Relaxed structures: In0.5Al0.1875Ga0.3125As/In0.8125Al0.1875P on InP(001)

Each layer is strained to the substrate's lattice, and an alloy is one quasirandom cell.

A superlattice of the two layers (Al9As24Ga6In33P24), relaxed in r2SCAN:
96
Lattice="8.3226 0 0 0 8.3226 0 0 0 34.6822" pbc="T T T"
Ga 4.207 4.203 0.703
In 8.28 4.199 0.739
In 4.205 8.286 0.745
In 8.274 8.278 0.699
As 2.197 4.19 2.106
As 6.126 4.259 2.241
As 2.066 8.31 2.222
As 6.253 8.227 2.357
In 2.124 2.126 3.712
In 2.119 6.21 3.748
Al 6.208 6.207 3.734
In 6.209 2.118 3.751
As 8.215 6.131 5.142
As 0.014 2.188 5.249
As 4.275 6.243 5.254
As 4.156 2.077 5.359
Ga 8.29 4.193 6.639
In 8.291 8.29 6.646
Ga 4.191 4.19 6.65
Ga 4.196 8.292 6.663
As 2.078 4.272 7.952
As 6.241 4.169 8.055
As 2.187 8.217 8.058
As 6.137 0.004 8.162
Al 2.115 6.21 9.449
In 2.112 2.117 9.454
Ga 6.205 2.121 9.462
Al 6.214 6.216 9.458
As 0.003 6.249 10.731
As 8.213 2.072 10.85
As 4.164 6.129 10.843
As 4.268 2.189 10.959
Ga 4.202 4.197 12.37
In 8.289 4.197 12.352
In 4.196 8.286 12.353
In 8.279 8.284 12.381
As 2.178 4.154 13.759
As 2.093 0.012 13.876
As 6.151 4.278 13.874
As 6.218 8.209 13.993
In 2.128 2.121 15.405
In 6.205 2.117 15.371
In 2.121 6.206 15.371
Al 6.202 6.207 15.394
As 8.227 6.228 16.767
As 8.309 2.082 16.897
As 4.258 6.132 16.891
As 4.188 2.185 17.021
Al 4.197 4.201 18.414
In 8.286 4.202 18.402
In 4.195 8.278 18.4
In 8.278 8.274 18.404
P 2.182 4.186 19.691
P 6.139 4.272 19.822
P 2.087 8.302 19.806
P 6.223 8.209 19.937
In 2.12 2.117 21.189
In 6.205 2.112 21.222
In 2.116 6.207 21.233
Al 6.205 6.207 21.243
P 8.222 6.225 22.535
P 0.01 2.086 22.603
P 4.153 2.181 22.722
P 4.261 6.136 22.654
Al 4.176 4.172 24.035
In 8.308 4.173 24.034
In 4.174 8.305 24.037
In 8.306 8.301 24.033
P 2.184 4.171 25.366
P 6.137 4.157 25.392
P 6.231 0.001 25.511
P 2.088 8.316 25.484
In 2.119 2.119 26.906
In 6.205 2.117 26.913
In 2.118 6.206 26.899
In 6.202 6.203 26.906
P 8.316 2.088 28.329
P 0.001 6.231 28.303
P 4.171 2.184 28.446
P 4.157 6.138 28.421
Al 4.173 4.176 29.775
In 8.305 4.174 29.775
In 4.173 8.309 29.779
In 8.301 8.306 29.779
P 2.183 4.153 31.089
P 2.086 0.012 31.211
P 6.135 4.261 31.156
P 6.225 8.223 31.279
In 2.122 2.123 32.625
In 6.208 2.119 32.578
In 2.115 6.205 32.585
Al 6.207 6.203 32.565
P 8.211 6.216 33.868
P 8.304 2.097 34.003
P 4.273 6.149 33.986
P 4.19 2.177 34.121
